Relaxed structures from a DFT study of V on Rh's site at the antiphase boundary on (110) in RhAl (Pm-3m)

They can include metastable forms and reference structures, such as a clean host or a free molecule. Learned potentials proposed many of the starting structures, and made any amorphous part.

A guest at one site (Al66Rh65V, net moment 2.9 μB), relaxed in r2SCAN:
132
Lattice="0 8.4251 0 -8.9361 0 0 -1.4894 0.828 23.3657" pbc="T T T"
Rh -8.938 1.666 0.927
Rh -5.955 1.667 0.932
Rh -2.972 1.666 0.927
Al -7.44 3.774 0.924
Al -4.47 3.774 0.923
Al -1.487 3.774 0.926
Rh -8.933 5.879 0.926
Rh -5.955 5.879 0.935
Rh -2.977 5.879 0.926
Al -7.44 7.983 0.924
Al -4.47 7.983 0.924
Al -1.487 7.983 0.926
Al -7.444 1.665 3.037
Al -4.466 1.665 3.036
Al -1.487 1.665 3.04
Rh -8.934 3.772 3.021
Rh -5.955 3.773 3.024
Rh -2.976 3.772 3.021
Al -7.444 5.877 3.039
Al -4.466 5.877 3.039
Al -1.487 5.877 3.036
Rh -8.934 7.985 3.021
Rh -5.955 7.984 3.024
Rh -2.976 7.985 3.021
Rh -8.934 1.663 5.117
Rh -5.956 1.663 5.117
Rh -2.978 1.663 5.117
Al -7.445 3.767 5.145
Al -4.466 3.767 5.145
Al -1.487 3.767 5.145
Rh -8.935 5.875 5.117
Rh -5.956 5.875 5.119
Rh -2.977 5.875 5.117
Al -7.445 7.98 5.145
Al -4.466 7.98 5.145
Al -1.487 7.98 5.145
Rh -8.934 3.757 7.2
Rh -5.956 3.756 7.201
Rh -2.977 3.757 7.2
Rh -8.934 7.969 7.2
Rh -5.956 7.969 7.201
Rh -2.977 7.969 7.201
Al -7.444 1.649 7.272
Al -4.465 1.649 7.272
Al -1.487 1.649 7.271
Al -7.444 5.862 7.272
Al -4.465 5.862 7.272
Al -1.487 5.862 7.272
Rh -8.934 1.576 9.302
Rh -5.953 1.576 9.302
Rh -2.974 1.575 9.303
Rh -8.932 5.788 9.302
Rh -5.953 5.789 9.303
Rh -2.975 5.788 9.303
Al -7.445 3.698 9.386
Al -4.466 3.698 9.386
Al -1.487 3.698 9.386
Al -7.445 7.912 9.386
Al -4.466 7.911 9.387
Al -1.487 7.91 9.386
Al -8.932 0.462 11.605
Al -5.954 0.462 11.605
Al -2.975 0.462 11.606
Al -8.931 4.674 11.605
Al -5.954 4.674 11.606
Al -2.975 4.674 11.606
Rh -7.444 2.583 11.686
Rh -4.467 2.584 11.688
Rh -1.487 2.585 11.688
Rh -7.445 6.797 11.685
Rh -4.465 6.797 11.689
Rh -1.487 6.797 11.689
Al -8.932 2.51 13.72
Al -5.955 2.51 13.72
Al -2.975 2.511 13.716
Al -8.931 6.723 13.718
Al -5.955 6.723 13.718
Al -2.975 6.723 13.72
Rh -7.443 4.615 13.786
Rh -4.464 4.616 13.791
Rh -1.485 4.616 13.791
Rh -7.443 8.829 13.787
Rh -4.464 8.828 13.791
Rh -1.485 8.828 13.791
Al -8.927 4.607 15.849
Al -5.958 4.607 15.849
Al -2.975 4.607 15.848
Al -8.927 8.815 15.85
Al -5.959 8.815 15.85
Al -2.975 8.816 15.848
Rh -7.442 2.497 15.866
Rh -4.46 2.497 15.871
Rh -1.489 2.497 15.871
Rh -7.442 6.709 15.863
Rh -4.463 6.71 15.872
Rh -1.486 6.71 15.872
Al -8.95 2.495 17.934
Al -5.936 2.495 17.934
Al -2.975 2.495 17.972
Rh -7.443 4.595 17.978
Rh -4.459 4.608 17.968
Rh -1.491 4.607 17.968
Al -8.923 6.708 17.952
Al -5.963 6.708 17.952
Al -2.975 6.708 17.956
Rh -7.443 8.817 17.978
Rh -4.459 8.806 17.968
Rh -1.491 8.806 17.968
V -7.443 2.494 20.076
Rh -4.477 2.493 20.076
Rh -1.474 2.493 20.077
Al -8.952 4.627 20.072
Al -5.935 4.627 20.072
Al -2.975 4.583 20.072
Rh -7.443 6.706 20.077
Rh -4.456 6.706 20.077
Rh -1.494 6.706 20.077
Al -8.951 8.787 20.073
Al -5.936 8.787 20.072
Al -2.975 8.83 20.072
Al -8.952 2.494 22.209
Al -5.935 2.494 22.209
Al -2.976 2.494 22.169
Rh -7.444 4.597 22.181
Rh -4.46 4.607 22.189
Rh -1.492 4.607 22.19
Al -8.925 6.706 22.189
Al -5.963 6.706 22.189
Al -2.976 6.706 22.186
Rh -7.444 8.816 22.181
Rh -4.459 8.806 22.19
Rh -1.492 8.806 22.19

A guest at one site (Al66Rh65V, net moment 3.3 μB), relaxed in r2SCAN:
132
Lattice="0 8.4251 0 -8.9361 0 0 -1.4894 0.828 23.3657" pbc="T T T"
Rh -8.934 1.669 0.918
Rh -5.955 1.67 0.918
Rh -2.976 1.67 0.919
Al -7.444 3.775 0.921
Al -4.466 3.776 0.92
Al -1.486 3.775 0.92
Rh -8.933 5.882 0.919
Rh -5.955 5.882 0.919
Rh -2.976 5.882 0.917
Al -7.444 7.988 0.922
Al -4.465 7.988 0.923
Al -1.487 7.988 0.922
Al -7.445 1.671 3.031
Al -4.466 1.67 3.031
Al -1.487 1.67 3.031
Rh -8.934 3.778 3.017
Rh -5.955 3.778 3.017
Rh -2.976 3.779 3.014
Al -7.445 5.885 3.031
Al -4.465 5.885 3.03
Al -1.488 5.885 3.03
Rh -8.933 7.991 3.019
Rh -5.956 7.992 3.019
Rh -2.976 7.99 3.018
Rh -8.935 1.672 5.115
Rh -5.956 1.672 5.115
Rh -2.977 1.669 5.113
Al -7.445 3.777 5.134
Al -4.459 3.776 5.13
Al -1.496 3.776 5.13
Rh -8.936 5.887 5.115
Rh -5.955 5.887 5.114
Rh -2.977 5.887 5.116
Al -7.445 7.992 5.144
Al -4.468 7.99 5.142
Al -1.486 7.99 5.143
Rh -8.947 3.764 7.184
Rh -5.945 3.765 7.184
Rh -2.978 3.764 7.198
Rh -8.936 7.993 7.21
Rh -5.955 7.993 7.209
Rh -2.977 7.984 7.205
Al -7.444 1.659 7.274
Al -4.463 1.663 7.272
Al -1.49 1.663 7.272
Al -7.445 5.885 7.258
Al -4.461 5.876 7.268
Al -1.492 5.875 7.268
Al -7.446 3.775 9.243
Rh -2.975 1.591 9.31
Rh -8.938 5.817 9.291
Rh -5.95 5.816 9.292
Rh -2.975 5.782 9.306
Rh -8.917 1.609 9.359
Rh -5.969 1.606 9.358
Al -4.475 3.711 9.39
Al -1.481 3.712 9.39
Al -7.446 7.932 9.402
Al -4.452 7.915 9.382
Al -1.503 7.916 9.383
V -7.444 2.497 11.537
Al -2.974 0.474 11.613
Al -2.974 4.631 11.608
Al -8.973 4.719 11.61
Al -5.911 4.719 11.611
Al -9.004 8.791 11.628
Al -5.88 8.791 11.629
Rh -4.529 2.576 11.699
Rh -1.423 2.576 11.701
Rh -7.443 6.777 11.695
Rh -4.437 6.777 11.702
Rh -1.515 6.778 11.703
Al -2.975 2.498 13.713
Al -8.929 6.71 13.731
Al -5.957 6.71 13.731
Al -2.975 6.708 13.745
Al -8.951 2.494 13.769
Al -5.933 2.495 13.77
Rh -7.442 4.564 13.75
Rh -4.458 4.599 13.796
Rh -1.489 4.599 13.796
Rh -7.442 8.845 13.758
Rh -4.454 8.818 13.805
Rh -1.493 8.817 13.805
Al -8.926 4.596 15.848
Al -5.959 4.596 15.848
Rh -7.442 2.487 15.882
Rh -4.458 2.49 15.891
Rh -1.489 2.49 15.891
Al -2.975 4.596 15.86
Rh -7.442 6.702 15.869
Rh -4.468 6.699 15.879
Rh -1.481 6.698 15.879
Al -8.928 8.808 15.852
Al -5.957 8.808 15.852
Al -2.974 8.808 15.866
Al -8.933 2.49 17.967
Al -5.953 2.49 17.967
Al -2.975 2.49 17.974
Rh -7.443 4.595 17.974
Rh -4.465 4.597 17.979
Rh -1.484 4.596 17.979
Al -8.931 6.702 17.965
Al -5.955 6.702 17.965
Al -2.975 6.701 17.966
Rh -7.443 8.808 17.977
Rh -4.465 8.806 17.979
Rh -1.485 8.805 17.979
Rh -7.443 2.492 20.078
Rh -4.465 2.491 20.079
Rh -1.485 2.491 20.079
Al -8.933 4.598 20.074
Al -5.955 4.598 20.074
Al -2.975 4.598 20.074
Rh -7.444 6.704 20.076
Rh -4.465 6.704 20.078
Rh -1.486 6.703 20.078
Al -8.932 8.81 20.075
Al -5.955 8.81 20.075
Al -2.975 8.81 20.075
Al -8.933 2.494 22.182
Al -5.955 2.494 22.182
Al -2.976 2.494 22.181
Rh -7.444 4.601 22.181
Rh -4.465 4.6 22.18
Rh -1.486 4.601 22.18
Al -8.933 6.707 22.181
Al -5.955 6.707 22.181
Al -2.976 6.707 22.181
Rh -7.444 8.813 22.181
Rh -4.465 8.813 22.181
Rh -1.486 8.813 22.181

A guest at one site (Al66Rh65V, net moment 3.1 μB), relaxed in r2SCAN:
132
Lattice="0 8.4251 0 -8.9361 0 0 -1.4894 0.828 23.3657" pbc="T T T"
Rh -8.933 1.667 0.919
Rh -5.955 1.667 0.919
Rh -2.976 1.667 0.919
Al -7.444 3.773 0.923
Al -4.465 3.773 0.923
Al -1.486 3.773 0.923
Rh -8.933 5.88 0.919
Rh -5.955 5.88 0.919
Rh -2.976 5.88 0.919
Al -7.444 7.986 0.923
Al -4.465 7.986 0.923
Al -1.487 7.986 0.923
Al -7.444 1.667 3.031
Al -4.465 1.667 3.031
Al -1.487 1.667 3.031
Rh -8.934 3.774 3.016
Rh -5.955 3.774 3.017
Rh -2.976 3.774 3.016
Al -7.444 5.879 3.032
Al -4.466 5.879 3.032
Al -1.487 5.879 3.031
Rh -8.933 7.986 3.016
Rh -5.955 7.986 3.016
Rh -2.976 7.987 3.017
Rh -8.934 1.666 5.11
Rh -5.955 1.665 5.111
Rh -2.977 1.665 5.112
Al -7.444 3.771 5.14
Al -4.465 3.771 5.14
Al -1.487 3.77 5.139
Rh -8.934 5.878 5.112
Rh -5.956 5.878 5.112
Rh -2.976 5.878 5.112
Al -7.444 7.982 5.14
Al -4.467 7.982 5.14
Al -1.486 7.982 5.14
Rh -8.934 3.76 7.194
Rh -5.954 3.761 7.194
Rh -2.976 3.761 7.197
Rh -8.933 7.972 7.195
Rh -5.955 7.971 7.196
Rh -2.976 7.972 7.195
Al -7.443 1.653 7.261
Al -4.462 1.653 7.264
Al -1.489 1.653 7.264
Al -7.444 5.866 7.271
Al -4.465 5.865 7.266
Al -1.486 5.866 7.265
Rh -8.934 1.588 9.287
Rh -5.95 1.587 9.286
Rh -2.974 1.578 9.3
Rh -8.941 5.794 9.302
Rh -5.944 5.793 9.302
Rh -2.974 5.791 9.3
Al -7.445 3.707 9.374
Al -4.465 3.701 9.384
Al -1.488 3.701 9.384
Al -7.444 7.911 9.382
Al -4.461 7.916 9.376
Al -1.492 7.916 9.375
Al -8.954 0.469 11.559
Al -5.933 0.469 11.56
Al -2.975 0.461 11.62
Al -8.933 4.668 11.606
Al -5.953 4.668 11.607
Al -2.976 4.676 11.606
Rh -7.446 2.569 11.703
Rh -4.46 2.588 11.686
Rh -1.494 2.589 11.686
Rh -7.445 6.798 11.708
Rh -4.472 6.796 11.683
Rh -1.482 6.796 11.683
Al -8.959 2.538 13.727
Al -5.929 2.538 13.727
Al -2.976 2.486 13.724
Al -8.963 6.677 13.733
Al -5.925 6.677 13.733
Al -2.976 6.735 13.722
Rh -7.443 4.611 13.794
Rh -4.452 4.611 13.799
Rh -1.498 4.611 13.799
V -7.443 8.812 13.754
Rh -4.484 8.82 13.796
Rh -1.466 8.821 13.795
Al -2.975 8.814 15.843
Rh -7.443 2.485 15.875
Rh -4.459 2.495 15.887
Rh -1.49 2.495 15.887
Al -8.925 4.602 15.862
Al -5.962 4.601 15.862
Al -2.975 4.601 15.861
Rh -7.443 6.717 15.873
Rh -4.458 6.703 15.889
Rh -1.493 6.703 15.889
Al -8.951 8.814 15.884
Al -5.935 8.815 15.884
Al -8.928 2.496 17.964
Al -5.959 2.495 17.964
Al -2.975 2.493 17.967
Rh -7.443 4.601 17.992
Rh -4.465 4.597 17.983
Rh -1.486 4.597 17.983
Al -8.929 6.704 17.964
Al -5.958 6.704 17.964
Al -2.975 6.705 17.969
Rh -7.443 8.811 17.988
Rh -4.461 8.811 17.987
Rh -1.489 8.811 17.987
Rh -7.443 2.492 20.084
Rh -4.465 2.493 20.081
Rh -1.486 2.493 20.081
Al -8.932 4.6 20.079
Al -5.955 4.6 20.078
Al -2.976 4.599 20.076
Rh -7.444 6.708 20.085
Rh -4.465 6.704 20.081
Rh -1.486 6.704 20.081
Al -8.933 8.812 20.077
Al -5.954 8.812 20.077
Al -2.976 8.812 20.081
Al -8.933 2.494 22.183
Al -5.954 2.494 22.183
Al -2.976 2.494 22.182
Rh -7.444 4.6 22.185
Rh -4.465 4.6 22.183
Rh -1.487 4.6 22.183
Al -8.933 6.707 22.183
Al -5.954 6.707 22.183
Al -2.976 6.706 22.182
Rh -7.444 8.813 22.185
Rh -4.465 8.813 22.183
Rh -1.486 8.813 22.183

A guest at one site (Al66Rh65V, net moment 2.9 μB), relaxed in r2SCAN:
132
Lattice="0 8.4251 0 -8.9361 0 0 -1.4894 0.828 23.3657" pbc="T T T"
Rh -8.933 1.667 0.921
Rh -5.955 1.667 0.921
Rh -2.976 1.667 0.921
Al -7.444 3.773 0.925
Al -4.465 3.772 0.925
Al -1.487 3.772 0.924
Rh -8.934 5.879 0.921
Rh -5.955 5.879 0.923
Rh -2.976 5.879 0.921
Al -7.444 7.985 0.925
Al -4.465 7.985 0.925
Al -1.487 7.985 0.924
Al -7.445 1.666 3.033
Al -4.466 1.666 3.033
Al -1.487 1.666 3.033
Rh -8.934 3.773 3.018
Rh -5.955 3.773 3.018
Rh -2.976 3.773 3.018
Al -7.444 5.878 3.034
Al -4.466 5.878 3.033
Al -1.487 5.878 3.033
Rh -8.934 7.985 3.018
Rh -5.955 7.986 3.018
Rh -2.976 7.986 3.018
Rh -8.934 1.664 5.113
Rh -5.956 1.664 5.113
Rh -2.977 1.664 5.113
Al -7.445 3.769 5.142
Al -4.466 3.769 5.142
Al -1.487 3.769 5.142
Rh -8.934 5.877 5.113
Rh -5.956 5.877 5.113
Rh -2.977 5.876 5.113
Al -7.445 7.981 5.142
Al -4.466 7.981 5.142
Al -1.487 7.981 5.142
Rh -8.934 3.758 7.196
Rh -5.955 3.757 7.196
Rh -2.977 3.758 7.197
Rh -8.934 7.971 7.196
Rh -5.955 7.971 7.196
Rh -2.976 7.97 7.196
Al -7.444 1.651 7.268
Al -4.466 1.651 7.267
Al -1.486 1.651 7.267
Al -7.444 5.863 7.27
Al -4.464 5.864 7.266
Al -1.487 5.863 7.266
Rh -8.933 1.577 9.298
Rh -5.953 1.577 9.298
Rh -2.975 1.575 9.297
Rh -8.937 5.788 9.297
Rh -5.949 5.788 9.297
Rh -2.975 5.79 9.298
Al -7.444 3.702 9.383
Al -4.465 3.699 9.383
Al -1.488 3.699 9.383
Al -7.445 7.911 9.381
Al -4.467 7.913 9.383
Al -1.487 7.913 9.383
Al -8.926 0.46 11.606
Al -5.96 0.459 11.605
Al -2.975 0.46 11.605
Al -8.93 4.674 11.607
Al -5.956 4.674 11.607
Al -2.975 4.677 11.604
Rh -7.445 2.584 11.672
Rh -4.457 2.583 11.681
Rh -1.496 2.584 11.681
Rh -7.445 6.788 11.677
Rh -4.467 6.798 11.684
Rh -1.485 6.798 11.684
Al -8.952 2.511 13.692
Al -5.935 2.511 13.692
Al -2.975 2.51 13.736
Al -8.925 6.722 13.715
Al -5.962 6.722 13.715
Al -2.976 6.723 13.719
Rh -7.443 4.61 13.796
Rh -4.457 4.623 13.785
Rh -1.492 4.623 13.785
Rh -7.443 8.832 13.798
Rh -4.459 8.821 13.787
Rh -1.49 8.821 13.787
V -7.443 2.494 15.864
Rh -4.479 2.495 15.881
Rh -1.47 2.495 15.881
Al -8.951 4.632 15.851
Al -5.935 4.632 15.851
Al -2.975 4.585 15.851
Rh -7.443 6.709 15.878
Rh -4.455 6.708 15.882
Rh -1.494 6.708 15.882
Al -8.952 8.787 15.854
Al -5.934 8.787 15.853
Al -2.975 8.834 15.852
Al -8.95 2.494 17.991
Al -5.936 2.494 17.991
Al -2.975 2.494 17.951
Rh -7.443 4.596 17.98
Rh -4.459 4.604 17.986
Rh -1.491 4.604 17.986
Al -8.924 6.706 17.971
Al -5.963 6.706 17.971
Al -2.975 6.706 17.968
Rh -7.443 8.817 17.979
Rh -4.459 8.806 17.988
Rh -1.492 8.806 17.988
Rh -7.443 2.493 20.091
Rh -4.461 2.493 20.086
Rh -1.49 2.493 20.086
Al -8.928 4.602 20.075
Al -5.959 4.602 20.074
Al -2.976 4.6 20.076
Rh -7.444 6.706 20.096
Rh -4.465 6.705 20.084
Rh -1.486 6.705 20.084
Al -8.928 8.81 20.075
Al -5.958 8.81 20.075
Al -2.975 8.811 20.077
Al -8.933 2.494 22.185
Al -5.955 2.494 22.184
Al -2.976 2.494 22.188
Rh -7.444 4.6 22.188
Rh -4.465 4.6 22.184
Rh -1.486 4.6 22.184
Al -8.933 6.706 22.187
Al -5.955 6.706 22.187
Al -2.976 6.706 22.184
Rh -7.444 8.813 22.189
Rh -4.465 8.812 22.184
Rh -1.487 8.812 22.184

A guest at one site (Al66Rh65V, net moment 2.9 μB), relaxed in r2SCAN:
132
Lattice="0 8.4251 0 -8.9361 0 0 -1.4894 0.828 23.3657" pbc="T T T"
Rh -8.939 1.673 0.927
Rh -5.955 1.662 0.918
Rh -2.971 1.673 0.927
Al -7.435 3.772 0.931
Al -4.474 3.772 0.931
Al -1.487 3.772 0.928
Rh -8.939 5.872 0.927
Rh -5.955 5.884 0.918
Rh -2.97 5.872 0.927
Al -1.487 7.985 0.912
Al -7.463 7.985 0.95
Al -4.446 7.985 0.95
Al -7.44 1.667 3.034
Al -4.47 1.667 3.034
Al -1.487 1.667 3.036
Rh -8.933 3.772 3.025
Rh -5.955 3.772 3.033
Rh -2.976 3.772 3.026
Al -7.44 5.875 3.034
Al -4.47 5.875 3.034
Al -1.487 5.876 3.036
Rh -8.938 7.984 3.026
Rh -5.955 7.985 3.031
Rh -2.972 7.985 3.026
Rh -8.935 1.663 5.118
Rh -5.956 1.663 5.121
Rh -2.977 1.663 5.118
Al -7.444 3.767 5.149
Al -4.466 3.767 5.149
Al -1.487 3.767 5.147
Rh -8.934 5.875 5.118
Rh -5.956 5.875 5.121
Rh -2.977 5.875 5.118
Al -7.444 7.98 5.147
Al -4.467 7.98 5.147
Al -1.487 7.98 5.151
Rh -8.934 3.756 7.202
Rh -5.955 3.756 7.204
Rh -2.977 3.757 7.202
Rh -8.934 7.969 7.202
Rh -5.955 7.969 7.203
Rh -2.977 7.969 7.203
Al -7.444 1.649 7.273
Al -4.465 1.649 7.273
Al -1.487 1.649 7.273
Al -7.444 5.862 7.274
Al -4.466 5.862 7.273
Al -1.486 5.862 7.273
Rh -8.932 1.576 9.304
Rh -5.953 1.576 9.305
Rh -2.975 1.576 9.304
Rh -8.932 5.788 9.304
Rh -5.953 5.788 9.305
Rh -2.975 5.788 9.304
Al -7.445 3.698 9.388
Al -4.466 3.698 9.388
Al -1.487 3.698 9.387
Al -7.444 7.911 9.388
Al -4.466 7.911 9.388
Al -1.487 7.911 9.387
Al -8.932 0.462 11.606
Al -5.954 0.462 11.606
Al -2.975 0.462 11.607
Al -8.932 4.674 11.607
Al -5.953 4.674 11.607
Al -2.975 4.674 11.607
Rh -7.445 2.584 11.69
Rh -4.466 2.584 11.691
Rh -1.488 2.585 11.69
Rh -7.445 6.796 11.69
Rh -4.466 6.797 11.691
Rh -1.487 6.797 11.69
Al -8.933 2.51 13.721
Al -5.955 2.51 13.721
Al -2.976 2.51 13.722
Al -8.933 6.723 13.721
Al -5.955 6.723 13.721
Al -2.975 6.723 13.722
Rh -7.443 4.616 13.79
Rh -4.464 4.616 13.792
Rh -1.485 4.616 13.792
Rh -7.443 8.828 13.791
Rh -4.464 8.828 13.792
Rh -1.485 8.828 13.792
Al -8.932 4.605 15.846
Al -5.954 4.605 15.846
Al -2.975 4.605 15.848
Al -8.932 8.818 15.847
Al -5.954 8.818 15.847
Al -2.975 8.818 15.844
Rh -7.443 2.497 15.873
Rh -4.464 2.497 15.876
Rh -1.485 2.497 15.876
Rh -7.443 6.71 15.873
Rh -4.464 6.71 15.877
Rh -1.485 6.71 15.876
Al -8.928 2.497 17.96
Al -5.958 2.497 17.96
Al -2.975 2.497 17.958
Rh -7.443 4.6 17.961
Rh -4.465 4.6 17.969
Rh -1.486 4.6 17.969
Al -8.928 6.705 17.961
Al -5.958 6.705 17.96
Al -2.975 6.706 17.958
Rh -7.443 8.813 17.963
Rh -4.46 8.813 17.968
Rh -1.49 8.813 17.968
Al -8.952 8.813 20.044
Al -5.935 8.813 20.044
Rh -7.443 2.489 20.076
Rh -4.459 2.5 20.067
Rh -1.492 2.5 20.067
Al -8.924 4.6 20.063
Al -5.963 4.6 20.063
Al -2.975 4.6 20.066
Rh -7.443 6.71 20.077
Rh -4.459 6.699 20.067
Rh -1.492 6.699 20.067
Al -2.975 8.813 20.083
Al -8.952 2.52 22.18
Al -5.936 2.52 22.18
Al -2.976 2.477 22.18
Rh -7.444 4.6 22.18
Rh -4.457 4.6 22.18
Rh -1.495 4.6 22.18
Al -8.952 6.68 22.18
Al -5.936 6.68 22.18
Al -2.976 6.724 22.18
V -7.444 8.813 22.18
Rh -4.477 8.813 22.18
Rh -1.474 8.813 22.18
